Relaxed structures: Fm-3m SnTe(100) on I4/mmm Cs2HgO2(110)

7 cells of SnTe(100) on 3 of Cs2HgO2(110), with [001] along [1-10]; the film is strained by −1.4% and −2.8% in the plane and +0.3% along its normal. The learned potential PET-MAD placed the film on the substrate, for up to three pairs of terminations. DFT then relaxed up to 6 Å on each side of the interface, with the rest of the substrate held and the rest of the film rigid, and the same atoms of each slab alone.

The interface (36 Cs, 18 Hg, 36 O, 49 Sn and 49 Te atoms), relaxed in r2SCAN+rVV10:
188
Lattice="6.1627 0 0 -3.0814 21.8688 0 0 0 51.2" pbc="T T F"
Cs -0.008 2.45 6.539
Cs 3.076 4.85 6.545
Cs 3.074 9.739 6.539
Cs -0.005 12.139 6.545
Cs -0.007 17.029 6.539
Cs 3.076 19.429 6.545
Hg 3.07 0.005 6.65
Hg -0.011 7.295 6.65
Hg 3.07 14.585 6.65
O 3.066 1.974 6.667
O -0.009 5.328 6.67
O -0.016 9.263 6.667
O 3.073 12.618 6.67
O 3.066 16.553 6.667
O -0.009 19.907 6.67
Hg 6.158 0.004 9.601
O -0.015 1.971 9.584
O 3.08 5.328 9.594
Hg 3.076 7.294 9.601
O 3.067 9.261 9.584
O -0.001 12.617 9.594
Hg -0.005 14.583 9.601
O -0.015 16.55 9.584
O 3.08 19.907 9.594
Cs 3.076 2.412 9.688
Cs -0.002 4.885 9.687
Cs -0.005 9.702 9.688
Cs 3.079 12.175 9.687
Cs 3.076 16.991 9.688
Cs -0.002 19.464 9.687
Hg 3.081 0 12.766
O 3.081 1.983 12.766
Cs 0 2.397 12.766
Cs 3.081 4.893 12.766
O 0 5.306 12.766
Hg 0 7.29 12.766
O 0 9.273 12.766
Cs 3.081 9.687 12.766
Cs 0 12.182 12.766
O 3.081 12.596 12.766
Hg 3.081 14.579 12.766
O 3.081 16.563 12.766
Cs 0 16.976 12.766
Cs 3.081 19.472 12.766
O 0 19.885 12.766
Hg 0 0 15.847
O 0 1.983 15.847
Cs 3.081 2.397 15.847
Cs 0 4.893 15.847
O 3.081 5.306 15.847
Hg 3.081 7.29 15.847
O 3.081 9.273 15.847
Cs 0 9.687 15.847
Cs 3.081 12.182 15.847
O 0 12.596 15.847
Hg 0 14.579 15.847
O 0 16.563 15.847
Cs 3.081 16.976 15.847
Cs 0 19.472 15.847
O 3.081 19.885 15.847
O 3.001 16.41 18.836
Cs 3.009 19.372 18.847
Cs 0.032 12.201 18.891
Hg 3.067 14.465 18.946
Cs -0.058 17.003 18.878
O -0.112 19.935 18.881
Hg 3.045 0.016 19.034
Cs 0.008 2.383 18.958
Cs 3.09 4.899 18.987
O 0.005 5.321 18.994
Hg 0.03 7.286 19.028
Cs 3.13 9.602 18.97
O 3.123 12.483 19.045
O 0.053 9.265 19.058
O 3.111 1.988 19.157
O -0.257 16.367 21.608
O 2.709 19.668 21.599
O 3.016 5.516 21.788
Cs 3.292 12.304 22.113
Cs 2.97 16.898 22.125
Cs -0.145 19.261 22.079
Cs -0.008 5.072 22.232
Cs 0.221 9.794 22.151
Cs 3.099 2.474 22.279
Hg 3.155 7.392 22.346
Hg 0.078 14.602 22.337
Hg 3.106 21.416 22.343
O 3.334 9.365 22.814
O 0.464 12.742 23.02
O 0.552 1.31 23.129
Sn 3.661 9.787 24.958
Sn 0.705 0.856 25.244
Sn 0.633 12.994 25.202
Te 3.869 0.644 25.521
Te 0.867 16.26 25.517
Te -2.227 19.455 25.486
Te 3.995 6.892 25.587
Te 3.842 13.198 25.574
Te 0.926 3.853 25.654
Sn 0.857 6.936 25.708
Te 0.815 10.001 25.694
Sn 3.945 3.686 25.793
Sn -2.21 16.221 25.766
Sn 0.892 19.33 25.752
Sn 3.908 13.107 28.649
Sn -2.213 19.465 28.585
Sn 3.914 0.632 28.662
Sn 0.873 3.727 28.745
Te 3.967 3.797 28.713
Te 0.888 6.907 28.682
Sn 3.954 6.998 28.733
Te 3.951 10.036 28.73
Sn 0.864 10.078 28.749
Sn 0.864 16.174 28.656
Te -2.218 16.296 28.709
Te 0.864 19.384 28.692
Te 0.851 0.669 28.773
Te 0.845 13.151 28.762
Sn 0.863 0.663 31.893
Te 3.945 0.663 31.893
Te 0.863 3.787 31.893
Sn 3.945 3.787 31.893
Sn 0.863 6.911 31.893
Te 3.945 6.911 31.893
Te 0.863 10.035 31.893
Sn 3.945 10.035 31.893
Sn 0.863 13.159 31.893
Te 3.945 13.159 31.893
Sn -2.218 16.283 31.893
Te 0.863 16.283 31.893
Te -2.218 19.407 31.893
Sn 0.863 19.407 31.893
Te 0.863 0.663 35.072
Sn 3.945 0.663 35.072
Sn 0.863 3.787 35.072
Te 3.945 3.787 35.072
Te 0.863 6.911 35.072
Sn 3.945 6.911 35.072
Sn 0.863 10.035 35.072
Te 3.945 10.035 35.072
Te 0.863 13.159 35.072
Sn 3.945 13.159 35.072
Te -2.218 16.283 35.072
Sn 0.863 16.283 35.072
Sn -2.218 19.407 35.072
Te 0.863 19.407 35.072
Sn 0.863 0.663 38.25
Te 3.945 0.663 38.25
Te 0.863 3.787 38.25
Sn 3.945 3.787 38.25
Sn 0.863 6.911 38.25
Te 3.945 6.911 38.25
Te 0.863 10.035 38.25
Sn 3.945 10.035 38.25
Sn 0.863 13.159 38.25
Te 3.945 13.159 38.25
Sn -2.218 16.283 38.25
Te 0.863 16.283 38.25
Te -2.218 19.407 38.25
Sn 0.863 19.407 38.25
Te 0.872 0.646 41.466
Sn 3.95 0.654 41.533
Sn 0.869 3.778 41.533
Te 3.954 3.77 41.466
Te 0.872 6.894 41.466
Sn 3.95 6.902 41.533
Sn 0.868 10.027 41.533
Te 3.954 10.018 41.466
Te 0.872 13.143 41.466
Sn 3.95 13.151 41.533
Te -2.209 16.267 41.466
Sn 0.869 16.275 41.533
Sn -2.213 19.399 41.533
Te 0.872 19.391 41.466
Sn 0.846 0.683 44.455
Sn 3.927 3.808 44.455
Sn 0.846 6.932 44.455
Sn 3.927 10.056 44.455
Sn 0.846 13.18 44.455
Sn -2.236 16.304 44.455
Sn 0.846 19.428 44.455
Te 3.928 0.667 44.578
Te 0.847 3.791 44.578
Te 3.928 6.915 44.578
Te 0.847 10.039 44.578
Te 3.928 13.163 44.578
Te 0.847 16.287 44.578
Te -2.234 19.411 44.578

The strained slab of Fm-3m SnTe(100) alone (49 Sn and 49 Te atoms), relaxed in r2SCAN+rVV10:
98
Lattice="6.1627 0 0 -3.0814 21.8688 0 0 0 33.6" pbc="T T F"
Te 3.908 0.629 7.289
Te 0.83 3.752 7.29
Te 3.908 6.877 7.292
Te 0.833 10.006 7.291
Te 3.913 13.127 7.292
Te 0.829 16.254 7.291
Te -2.254 19.374 7.29
Sn 0.826 0.646 7.416
Sn 3.908 3.771 7.417
Sn 0.822 6.893 7.417
Sn 3.907 10.021 7.419
Sn 0.822 13.145 7.418
Sn -2.261 16.266 7.417
Sn 0.824 19.393 7.417
Sn 3.908 0.634 10.346
Sn 0.828 3.759 10.347
Sn 3.908 6.885 10.347
Sn 0.827 10.007 10.347
Sn 3.91 13.13 10.346
Sn 0.829 16.257 10.346
Sn -2.254 19.38 10.345
Te 0.829 0.627 10.409
Te 3.913 3.753 10.408
Te 0.831 6.875 10.411
Te 3.913 10 10.41
Te 0.834 13.123 10.41
Te -2.247 16.247 10.408
Te 0.83 19.373 10.409
Sn 0.83 0.637 13.626
Te 3.911 0.637 13.626
Te 0.83 3.761 13.626
Sn 3.911 3.761 13.626
Sn 0.83 6.885 13.626
Te 3.911 6.885 13.626
Te 0.83 10.009 13.626
Sn 3.911 10.009 13.626
Sn 0.83 13.134 13.626
Te 3.911 13.134 13.626
Sn -2.251 16.258 13.626
Te 0.83 16.258 13.626
Te -2.251 19.382 13.626
Sn 0.83 19.382 13.626
Te 0.83 0.637 16.804
Sn 3.911 0.637 16.804
Sn 0.83 3.761 16.804
Te 3.911 3.761 16.804
Te 0.83 6.885 16.804
Sn 3.911 6.885 16.804
Sn 0.83 10.009 16.804
Te 3.911 10.009 16.804
Te 0.83 13.134 16.804
Sn 3.911 13.134 16.804
Te -2.251 16.258 16.804
Sn 0.83 16.258 16.804
Sn -2.251 19.382 16.804
Te 0.83 19.382 16.804
Sn 0.83 0.637 19.983
Te 3.911 0.637 19.983
Te 0.83 3.761 19.983
Sn 3.911 3.761 19.983
Sn 0.83 6.885 19.983
Te 3.911 6.885 19.983
Te 0.83 10.009 19.983
Sn 3.911 10.009 19.983
Sn 0.83 13.134 19.983
Te 3.911 13.134 19.983
Sn -2.251 16.258 19.983
Te 0.83 16.258 19.983
Te -2.251 19.382 19.983
Sn 0.83 19.382 19.983
Te 0.839 0.621 23.199
Te 3.92 3.745 23.199
Te 0.839 6.869 23.199
Te 3.92 9.993 23.199
Te 0.839 13.117 23.199
Te -2.242 16.241 23.199
Te 0.839 19.365 23.199
Sn 3.917 0.629 23.265
Sn 0.835 3.753 23.265
Sn 3.917 6.877 23.265
Sn 0.835 10.001 23.265
Sn 3.917 13.125 23.265
Sn 0.835 16.249 23.265
Sn -2.246 19.373 23.265
Sn 0.812 0.658 26.188
Sn 3.894 3.782 26.188
Sn 0.812 6.906 26.188
Sn 3.894 10.03 26.188
Sn 0.813 13.154 26.188
Sn -2.269 16.279 26.188
Sn 0.812 19.403 26.188
Te 3.895 0.641 26.311
Te 0.814 3.765 26.311
Te 3.895 6.889 26.311
Te 0.814 10.014 26.311
Te 3.895 13.138 26.311
Te 0.814 16.262 26.311
Te -2.268 19.386 26.311
